Relaxed structures from a DFT study of the etch step *NbCl2 + *Cl → NbCl3(g) (the Nb is an adatom, and takes Cl from the terrace) on Nb(110) with 3.3 Cl per nm² on its terrace

They can include metastable forms and reference structures, such as a clean host or a free molecule. Learned potentials proposed many of the starting structures, and made any amorphous part.

A slab (Cl6Nb65), relaxed in r2SCAN+rVV10 with the first 32 atoms held:
71
Lattice="11.4108 0 0 -3.8036 10.7582 0 0 0 22.5" pbc="T T F"
Nb 0.951 1.345 6
Nb 3.804 1.345 6
Nb 6.656 1.345 6
Nb 9.509 1.345 6
Nb 0 4.034 6
Nb 2.853 4.034 6
Nb 5.705 4.034 6
Nb 8.558 4.034 6
Nb -0.951 6.724 6
Nb 1.902 6.724 6
Nb 4.755 6.724 6
Nb 7.607 6.724 6
Nb -1.902 9.413 6
Nb 0.951 9.413 6
Nb 3.804 9.413 6
Nb 6.656 9.413 6
Nb 0 0 8.329
Nb 2.853 0 8.329
Nb 5.705 0 8.329
Nb 8.558 0 8.329
Nb -0.951 2.69 8.329
Nb 1.902 2.69 8.329
Nb 4.755 2.69 8.329
Nb 7.607 2.69 8.329
Nb -1.902 5.379 8.329
Nb 0.951 5.379 8.329
Nb 3.804 5.379 8.329
Nb 6.656 5.379 8.329
Nb -2.853 8.069 8.329
Nb 0 8.069 8.329
Nb 2.853 8.069 8.329
Nb 5.705 8.069 8.329
Nb -0.95 6.726 10.645
Nb 1.856 6.736 10.567
Nb 4.728 6.714 10.551
Nb 7.64 6.688 10.599
Nb 3.765 9.441 10.64
Nb 6.677 9.448 10.642
Nb 0.953 1.344 10.702
Nb 6.646 1.348 10.691
Nb 9.503 1.327 10.664
Nb 3.815 1.366 10.679
Nb 0.004 4.03 10.661
Nb 2.842 4.042 10.696
Nb 5.75 4.031 10.675
Nb 8.583 4.008 10.674
Nb -1.899 9.409 10.665
Nb 0.918 9.44 10.691
Nb 5.746 8.104 12.677
Nb 7.63 2.659 12.897
Nb -1.874 5.369 12.927
Nb 3.751 5.488 12.859
Nb -0.079 8.079 12.924
Nb 2.751 8.088 12.898
Nb 2.886 0.043 13.028
Nb 5.675 0.052 13.004
Nb 10.452 2.643 13.05
Nb 1.853 2.702 13.014
Nb 4.799 2.718 13.025
Nb 6.767 5.382 12.952
Nb 0.97 5.483 12.954
Nb 8.59 7.959 12.959
Nb -3.798 10.75 13.045
Nb 4.736 10.747 13.098
Nb 4.629 7.258 14.697
Cl 0.303 3.958 14.846
Cl -2.224 9.54 14.844
Cl 3.369 1.74 14.911
Cl 5.227 4.765 14.928
Cl 9.966 0.981 14.964
Cl 3.308 9.554 14.994

A slab (Cl6Nb65), relaxed in r2SCAN+rVV10 with the first 32 atoms held:
71
Lattice="11.4108 0 0 -3.8036 10.7582 0 0 0 22.5" pbc="T T F"
Nb 0.951 1.345 6
Nb 3.804 1.345 6
Nb 6.656 1.345 6
Nb 9.509 1.345 6
Nb 0 4.034 6
Nb 2.853 4.034 6
Nb 5.705 4.034 6
Nb 8.558 4.034 6
Nb -0.951 6.724 6
Nb 1.902 6.724 6
Nb 4.755 6.724 6
Nb 7.607 6.724 6
Nb -1.902 9.413 6
Nb 0.951 9.413 6
Nb 3.804 9.413 6
Nb 6.656 9.413 6
Nb 0 0 8.329
Nb 2.853 0 8.329
Nb 5.705 0 8.329
Nb 8.558 0 8.329
Nb -0.951 2.69 8.329
Nb 1.902 2.69 8.329
Nb 4.755 2.69 8.329
Nb 7.607 2.69 8.329
Nb -1.902 5.379 8.329
Nb 0.951 5.379 8.329
Nb 3.804 5.379 8.329
Nb 6.656 5.379 8.329
Nb -2.853 8.069 8.329
Nb 0 8.069 8.329
Nb 2.853 8.069 8.329
Nb 5.705 8.069 8.329
Nb 9.497 1.329 10.616
Nb 1.859 6.739 10.576
Nb 4.743 6.709 10.567
Nb -1.923 9.422 10.649
Nb 6.667 9.442 10.629
Nb 0.966 1.349 10.677
Nb 3.82 1.362 10.677
Nb 6.639 1.355 10.672
Nb 0.013 4.02 10.677
Nb 2.847 4.034 10.7
Nb 5.742 4.044 10.653
Nb 8.583 4.019 10.671
Nb -0.955 6.729 10.659
Nb 7.644 6.691 10.658
Nb 0.918 9.438 10.691
Nb 3.783 9.44 10.669
Nb 5.747 8.107 12.698
Nb 7.673 2.639 12.846
Nb -0.079 8.101 12.847
Nb 1.001 5.474 12.939
Nb 3.764 5.477 12.87
Nb 2.751 8.101 12.92
Nb 2.829 0.045 13.044
Nb 8.561 0.03 13.039
Nb 11.35 0.029 12.97
Nb 5.663 0.095 13.045
Nb 10.449 2.593 12.955
Nb 1.876 2.695 12.962
Nb 4.813 2.775 13.035
Nb -1.801 5.316 13.004
Nb 6.744 5.369 13.078
Nb -2.818 8.015 13.083
Nb 4.55 7.286 14.727
Cl 0.182 3.935 14.787
Cl 4.111 1.215 14.915
Cl -2.431 9.775 14.897
Cl 5.118 4.8 15.011
Cl 8.305 6.269 14.965
Cl 3.342 9.63 14.976

A slab (Cl6Nb65), relaxed in r2SCAN+rVV10 with the first 32 atoms held:
71
Lattice="11.4108 0 0 -3.8036 10.7582 0 0 0 22.5" pbc="T T F"
Nb 0.951 1.345 6
Nb 3.804 1.345 6
Nb 6.656 1.345 6
Nb 9.509 1.345 6
Nb 0 4.034 6
Nb 2.853 4.034 6
Nb 5.705 4.034 6
Nb 8.558 4.034 6
Nb -0.951 6.724 6
Nb 1.902 6.724 6
Nb 4.755 6.724 6
Nb 7.607 6.724 6
Nb -1.902 9.413 6
Nb 0.951 9.413 6
Nb 3.804 9.413 6
Nb 6.656 9.413 6
Nb 0 0 8.329
Nb 2.853 0 8.329
Nb 5.705 0 8.329
Nb 8.558 0 8.329
Nb -0.951 2.69 8.329
Nb 1.902 2.69 8.329
Nb 4.755 2.69 8.329
Nb 7.607 2.69 8.329
Nb -1.902 5.379 8.329
Nb 0.951 5.379 8.329
Nb 3.804 5.379 8.329
Nb 6.656 5.379 8.329
Nb -2.853 8.069 8.329
Nb 0 8.069 8.329
Nb 2.853 8.069 8.329
Nb 5.705 8.069 8.329
Nb -0.938 6.736 10.6
Nb 1.844 6.729 10.574
Nb 4.719 6.717 10.566
Nb -1.909 9.405 10.602
Nb 3.773 9.434 10.646
Nb 6.673 9.443 10.632
Nb 0.962 1.343 10.669
Nb 6.644 1.327 10.659
Nb 9.517 1.341 10.695
Nb 3.824 1.359 10.687
Nb -0.008 4.02 10.692
Nb 2.841 4.04 10.709
Nb 5.753 4.049 10.675
Nb 8.579 4.017 10.704
Nb 7.647 6.698 10.652
Nb 0.933 9.442 10.681
Nb 5.732 8.1 12.692
Nb 7.583 2.599 12.918
Nb -1.833 5.457 12.925
Nb 3.739 5.503 12.859
Nb -2.791 8.05 12.893
Nb -0.13 8.113 12.9
Nb 2.716 8.113 12.907
Nb -0.979 10.716 12.946
Nb 5.682 0.088 13.038
Nb 1.908 2.61 12.991
Nb 4.835 2.774 13.001
Nb 0.923 5.444 12.984
Nb 6.726 5.384 13.029
Nb -3.722 10.73 12.974
Nb -0.902 2.653 13.126
Nb 4.732 10.747 13.117
Nb 4.578 7.314 14.715
Cl 3.764 1.368 14.824
Cl 8.52 4.062 14.771
Cl 0.669 3.788 14.903
Cl 10.109 0.852 14.951
Cl 5.083 4.831 14.995
Cl 3.277 9.582 15.016

A slab (Cl3Nb64), relaxed in r2SCAN+rVV10 with the first 32 atoms held:
67
Lattice="11.4108 0 0 -3.8036 10.7582 0 0 0 22.5" pbc="T T F"
Nb 0.951 1.345 6
Nb 3.804 1.345 6
Nb 6.656 1.345 6
Nb 9.509 1.345 6
Nb 0 4.034 6
Nb 2.853 4.034 6
Nb 5.705 4.034 6
Nb 8.558 4.034 6
Nb -0.951 6.724 6
Nb 1.902 6.724 6
Nb 4.755 6.724 6
Nb 7.607 6.724 6
Nb -1.902 9.413 6
Nb 0.951 9.413 6
Nb 3.804 9.413 6
Nb 6.656 9.413 6
Nb 0 0 8.329
Nb 2.853 0 8.329
Nb 5.705 0 8.329
Nb 8.558 0 8.329
Nb -0.951 2.69 8.329
Nb 1.902 2.69 8.329
Nb 4.755 2.69 8.329
Nb 7.607 2.69 8.329
Nb -1.902 5.379 8.329
Nb 0.951 5.379 8.329
Nb 3.804 5.379 8.329
Nb 6.656 5.379 8.329
Nb -2.853 8.069 8.329
Nb 0 8.069 8.329
Nb 2.853 8.069 8.329
Nb 5.705 8.069 8.329
Nb 6.647 1.329 10.639
Nb 5.717 4.052 10.641
Nb -0.942 6.728 10.636
Nb 1.901 6.733 10.628
Nb 4.737 6.726 10.63
Nb -1.905 9.39 10.616
Nb 3.805 9.412 10.639
Nb 6.653 9.422 10.635
Nb 0.964 1.341 10.689
Nb 3.816 1.34 10.698
Nb 9.501 1.349 10.652
Nb -0.015 4.031 10.738
Nb 2.842 4.023 10.697
Nb 8.564 4.043 10.716
Nb 7.59 6.728 10.666
Nb 0.961 9.417 10.658
Nb 3.787 5.402 12.847
Nb 7.584 2.627 12.935
Nb 4.81 2.736 12.919
Nb 6.585 5.427 12.938
Nb 0.009 8.059 12.878
Nb 2.847 8.073 12.888
Nb 5.663 8.08 12.88
Nb 8.533 8.079 12.864
Nb -3.778 10.747 12.85
Nb -0.956 10.663 12.938
Nb 1.979 10.715 12.92
Nb 4.768 10.756 12.882
Nb 1.916 2.628 13.011
Nb 10.459 2.626 12.991
Nb 0.933 5.442 12.961
Nb -1.918 5.504 12.964
Cl 3.661 1.449 14.769
Cl 0.431 3.77 14.835
Cl 8.186 4.284 14.78

A slab (Cl3Nb64), relaxed in r2SCAN+rVV10 with the first 32 atoms held:
67
Lattice="11.4108 0 0 -3.8036 10.7582 0 0 0 22.5" pbc="T T F"
Nb 0.951 1.345 6
Nb 3.804 1.345 6
Nb 6.656 1.345 6
Nb 9.509 1.345 6
Nb 0 4.034 6
Nb 2.853 4.034 6
Nb 5.705 4.034 6
Nb 8.558 4.034 6
Nb -0.951 6.724 6
Nb 1.902 6.724 6
Nb 4.755 6.724 6
Nb 7.607 6.724 6
Nb -1.902 9.413 6
Nb 0.951 9.413 6
Nb 3.804 9.413 6
Nb 6.656 9.413 6
Nb 0 0 8.329
Nb 2.853 0 8.329
Nb 5.705 0 8.329
Nb 8.558 0 8.329
Nb -0.951 2.69 8.329
Nb 1.902 2.69 8.329
Nb 4.755 2.69 8.329
Nb 7.607 2.69 8.329
Nb -1.902 5.379 8.329
Nb 0.951 5.379 8.329
Nb 3.804 5.379 8.329
Nb 6.656 5.379 8.329
Nb -2.853 8.069 8.329
Nb 0 8.069 8.329
Nb 2.853 8.069 8.329
Nb 5.705 8.069 8.329
Nb 0.943 1.349 10.6
Nb 6.663 1.355 10.631
Nb 5.703 4.023 10.65
Nb -0.959 6.714 10.631
Nb 4.769 6.713 10.598
Nb 3.799 1.347 10.681
Nb 9.505 1.339 10.652
Nb 0.004 4.038 10.652
Nb 2.852 4.035 10.699
Nb 8.561 4.033 10.667
Nb 1.903 6.727 10.68
Nb 7.618 6.729 10.65
Nb -1.907 9.417 10.681
Nb 0.945 9.417 10.708
Nb 3.801 9.409 10.68
Nb 6.654 9.414 10.699
Nb 10.448 2.697 12.836
Nb 2.793 0.042 12.931
Nb 8.521 0.037 12.938
Nb 4.791 2.664 12.886
Nb 7.588 2.66 12.903
Nb -1.878 5.407 12.904
Nb 0.903 5.4 12.938
Nb 6.659 5.376 12.862
Nb -2.817 8.043 12.886
Nb 2.908 8.028 12.85
Nb 0.044 0.076 12.952
Nb 5.753 0.072 12.961
Nb 1.845 2.621 12.952
Nb 3.875 5.434 12.951
Nb -0.054 7.998 12.961
Nb 5.675 7.982 12.951
Cl 2.571 4.24 14.77
Cl 0.647 9.627 14.776
Cl 6.365 9.611 14.77

A slab (Cl3Nb64), relaxed in r2SCAN+rVV10 with the first 32 atoms held:
67
Lattice="11.4108 0 0 -3.8036 10.7582 0 0 0 22.5" pbc="T T F"
Nb 0.951 1.345 6
Nb 3.804 1.345 6
Nb 6.656 1.345 6
Nb 9.509 1.345 6
Nb 0 4.034 6
Nb 2.853 4.034 6
Nb 5.705 4.034 6
Nb 8.558 4.034 6
Nb -0.951 6.724 6
Nb 1.902 6.724 6
Nb 4.755 6.724 6
Nb 7.607 6.724 6
Nb -1.902 9.413 6
Nb 0.951 9.413 6
Nb 3.804 9.413 6
Nb 6.656 9.413 6
Nb 0 0 8.329
Nb 2.853 0 8.329
Nb 5.705 0 8.329
Nb 8.558 0 8.329
Nb -0.951 2.69 8.329
Nb 1.902 2.69 8.329
Nb 4.755 2.69 8.329
Nb 7.607 2.69 8.329
Nb -1.902 5.379 8.329
Nb 0.951 5.379 8.329
Nb 3.804 5.379 8.329
Nb 6.656 5.379 8.329
Nb -2.853 8.069 8.329
Nb 0 8.069 8.329
Nb 2.853 8.069 8.329
Nb 5.705 8.069 8.329
Nb 0.004 4.048 10.63
Nb 2.843 4.034 10.647
Nb 5.699 4.038 10.598
Nb 4.752 6.732 10.648
Nb -1.886 9.402 10.598
Nb 3.792 9.405 10.63
Nb 0.956 1.339 10.681
Nb 3.806 1.346 10.698
Nb 6.658 1.345 10.681
Nb 9.513 1.341 10.707
Nb 8.559 4.032 10.681
Nb -0.958 6.718 10.651
Nb 1.893 6.73 10.664
Nb 7.607 6.72 10.699
Nb 0.954 9.423 10.651
Nb 6.663 9.41 10.682
Nb 3.786 5.39 12.822
Nb 1.867 2.731 12.92
Nb 7.546 2.734 12.893
Nb 4.803 2.765 12.949
Nb 6.603 5.307 12.949
Nb -1.858 5.353 12.905
Nb 0.916 5.361 12.904
Nb 0.001 8.068 12.873
Nb 2.858 8.106 12.903
Nb 5.654 8.086 12.919
Nb -3.741 10.713 12.894
Nb 1.939 10.726 12.905
Nb -0.899 2.757 12.956
Nb -2.783 8.12 12.95
Nb -0.977 10.674 12.95
Nb 4.707 10.686 12.956
Cl 9.859 1.096 14.767
Cl 3.491 1.561 14.767
Cl 7.299 6.946 14.767

A slab (Cl6Nb65), relaxed in r2SCAN+rVV10 with the first 32 atoms held:
71
Lattice="11.4108 0 0 -3.8036 10.7582 0 0 0 22.5" pbc="T T F"
Nb 0.951 1.345 6
Nb 3.804 1.345 6
Nb 6.656 1.345 6
Nb 9.509 1.345 6
Nb 0 4.034 6
Nb 2.853 4.034 6
Nb 5.705 4.034 6
Nb 8.558 4.034 6
Nb -0.951 6.724 6
Nb 1.902 6.724 6
Nb 4.755 6.724 6
Nb 7.607 6.724 6
Nb -1.902 9.413 6
Nb 0.951 9.413 6
Nb 3.804 9.413 6
Nb 6.656 9.413 6
Nb 0 0 8.329
Nb 2.853 0 8.329
Nb 5.705 0 8.329
Nb 8.558 0 8.329
Nb -0.951 2.69 8.329
Nb 1.902 2.69 8.329
Nb 4.755 2.69 8.329
Nb 7.607 2.69 8.329
Nb -1.902 5.379 8.329
Nb 0.951 5.379 8.329
Nb 3.804 5.379 8.329
Nb 6.656 5.379 8.329
Nb -2.853 8.069 8.329
Nb 0 8.069 8.329
Nb 2.853 8.069 8.329
Nb 5.705 8.069 8.329
Nb 3.802 1.34 10.591
Nb 6.659 1.353 10.647
Nb 2.833 4.024 10.64
Nb 1.863 6.739 10.64
Nb 4.739 6.749 10.582
Nb 3.778 9.464 10.571
Nb 0.942 1.335 10.664
Nb 9.518 1.342 10.666
Nb 0.013 4.037 10.659
Nb 5.738 4.013 10.68
Nb 8.578 4.021 10.692
Nb -0.955 6.733 10.692
Nb 7.618 6.69 10.658
Nb -1.908 9.397 10.693
Nb 0.916 9.421 10.671
Nb 6.649 9.422 10.687
Nb 3.751 5.376 12.773
Nb 5.59 8.132 12.849
Nb 2.872 0.041 12.94
Nb 5.622 0.082 12.893
Nb 1.923 2.629 12.922
Nb 4.767 2.607 12.925
Nb 7.658 2.642 12.908
Nb -1.854 5.365 12.877
Nb 2.773 8.16 12.894
Nb 0.004 0.021 13.006
Nb 6.727 5.345 13.022
Nb 8.525 7.974 13.006
Nb -0.081 8.091 13.033
Nb 4.684 10.729 12.992
Nb -0.91 2.686 13.06
Nb 0.98 5.426 13.103
Nb 4.209 6.919 14.766
Cl -2.133 9.612 14.825
Cl 9.827 0.988 14.883
Cl 0.609 3.675 14.914
Cl 5.062 4.309 14.862
Cl 6.791 7.125 14.977
Cl 1.54 7.193 15.011

A slab (Cl6Nb65), relaxed in r2SCAN+rVV10 with the first 32 atoms held:
71
Lattice="11.4108 0 0 -3.8036 10.7582 0 0 0 22.5" pbc="T T F"
Nb 0.951 1.345 6
Nb 3.804 1.345 6
Nb 6.656 1.345 6
Nb 9.509 1.345 6
Nb 0 4.034 6
Nb 2.853 4.034 6
Nb 5.705 4.034 6
Nb 8.558 4.034 6
Nb -0.951 6.724 6
Nb 1.902 6.724 6
Nb 4.755 6.724 6
Nb 7.607 6.724 6
Nb -1.902 9.413 6
Nb 0.951 9.413 6
Nb 3.804 9.413 6
Nb 6.656 9.413 6
Nb 0 0 8.329
Nb 2.853 0 8.329
Nb 5.705 0 8.329
Nb 8.558 0 8.329
Nb -0.951 2.69 8.329
Nb 1.902 2.69 8.329
Nb 4.755 2.69 8.329
Nb 7.607 2.69 8.329
Nb -1.902 5.379 8.329
Nb 0.951 5.379 8.329
Nb 3.804 5.379 8.329
Nb 6.656 5.379 8.329
Nb -2.853 8.069 8.329
Nb 0 8.069 8.329
Nb 2.853 8.069 8.329
Nb 5.705 8.069 8.329
Nb 3.816 1.299 10.576
Nb 2.856 4.013 10.589
Nb 5.74 4.026 10.642
Nb 4.784 6.727 10.639
Nb 0.946 9.41 10.634
Nb 3.806 9.412 10.591
Nb 0.949 1.345 10.687
Nb 6.684 1.343 10.668
Nb 9.507 1.361 10.694
Nb 8.568 4.023 10.702
Nb -0.01 4.065 10.655
Nb -0.964 6.732 10.692
Nb 1.871 6.75 10.682
Nb 7.617 6.707 10.664
Nb -1.909 9.424 10.662
Nb 6.669 9.421 10.658
Nb 3.849 5.398 12.795
Nb 5.712 8.114 12.817
Nb 2.003 2.631 12.86
Nb 4.81 2.613 12.89
Nb -0.049 8.117 12.856
Nb 2.839 8.156 12.939
Nb 1.983 10.674 12.879
Nb 4.726 10.717 12.943
Nb 2.902 0.043 13.001
Nb 7.681 2.663 13.01
Nb -0.925 2.792 13.008
Nb 0.876 5.405 13.028
Nb 9.482 5.399 12.985
Nb 7.595 10.736 13.019
Nb 6.635 5.319 13.098
Nb 8.535 8.094 13.071
Cl 9.731 1.15 14.824
Nb 3.402 3.843 14.779
Cl 8.027 6.431 14.938
Cl 2.501 6.456 14.868
Cl -2.267 9.802 14.903
Cl 6.062 3.527 15.004
Cl 0.814 3.631 14.995

A slab (Cl6Nb65), relaxed in r2SCAN+rVV10 with the first 32 atoms held:
71
Lattice="11.4108 0 0 -3.8036 10.7582 0 0 0 22.5" pbc="T T F"
Nb 0.951 1.345 6
Nb 3.804 1.345 6
Nb 6.656 1.345 6
Nb 9.509 1.345 6
Nb 0 4.034 6
Nb 2.853 4.034 6
Nb 5.705 4.034 6
Nb 8.558 4.034 6
Nb -0.951 6.724 6
Nb 1.902 6.724 6
Nb 4.755 6.724 6
Nb 7.607 6.724 6
Nb -1.902 9.413 6
Nb 0.951 9.413 6
Nb 3.804 9.413 6
Nb 6.656 9.413 6
Nb 0 0 8.329
Nb 2.853 0 8.329
Nb 5.705 0 8.329
Nb 8.558 0 8.329
Nb -0.951 2.69 8.329
Nb 1.902 2.69 8.329
Nb 4.755 2.69 8.329
Nb 7.607 2.69 8.329
Nb -1.902 5.379 8.329
Nb 0.951 5.379 8.329
Nb 3.804 5.379 8.329
Nb 6.656 5.379 8.329
Nb -2.853 8.069 8.329
Nb 0 8.069 8.329
Nb 2.853 8.069 8.329
Nb 5.705 8.069 8.329
Nb 3.811 1.327 10.641
Nb 9.5 1.333 10.644
Nb 2.862 4.026 10.59
Nb 5.766 4.042 10.601
Nb 8.568 4.017 10.634
Nb 7.608 6.718 10.61
Nb 0.944 1.32 10.672
Nb 6.669 1.323 10.683
Nb -0.033 4.062 10.652
Nb -0.952 6.737 10.665
Nb 1.877 6.724 10.655
Nb 4.768 6.716 10.652
Nb -1.899 9.415 10.684
Nb 0.951 9.416 10.69
Nb 3.782 9.398 10.672
Nb 6.656 9.414 10.666
Nb 1.878 2.652 12.8
Nb 5.795 8.01 12.843
Nb 4.815 2.66 12.898
Nb 7.658 2.664 12.891
Nb 3.897 5.31 12.867
Nb 6.692 5.348 12.932
Nb 9.408 5.435 12.894
Nb -0.014 8.087 12.879
Nb 10.362 2.717 13.008
Nb 0.885 5.435 13.026
Nb 2.778 8.017 13.034
Nb 8.513 8.033 12.987
Nb 1.92 10.703 13.048
Nb 4.736 10.737 13.029
Nb 7.605 10.703 13.017
Nb 2.88 0.064 13.091
Nb 3.183 3.603 14.79
Cl 9.955 0.995 14.883
Cl 0.489 3.657 14.906
Cl -2.263 9.611 14.891
Cl 3.441 9.599 14.91
Cl 4.345 1.205 15.039
Cl 2.558 6.138 14.973
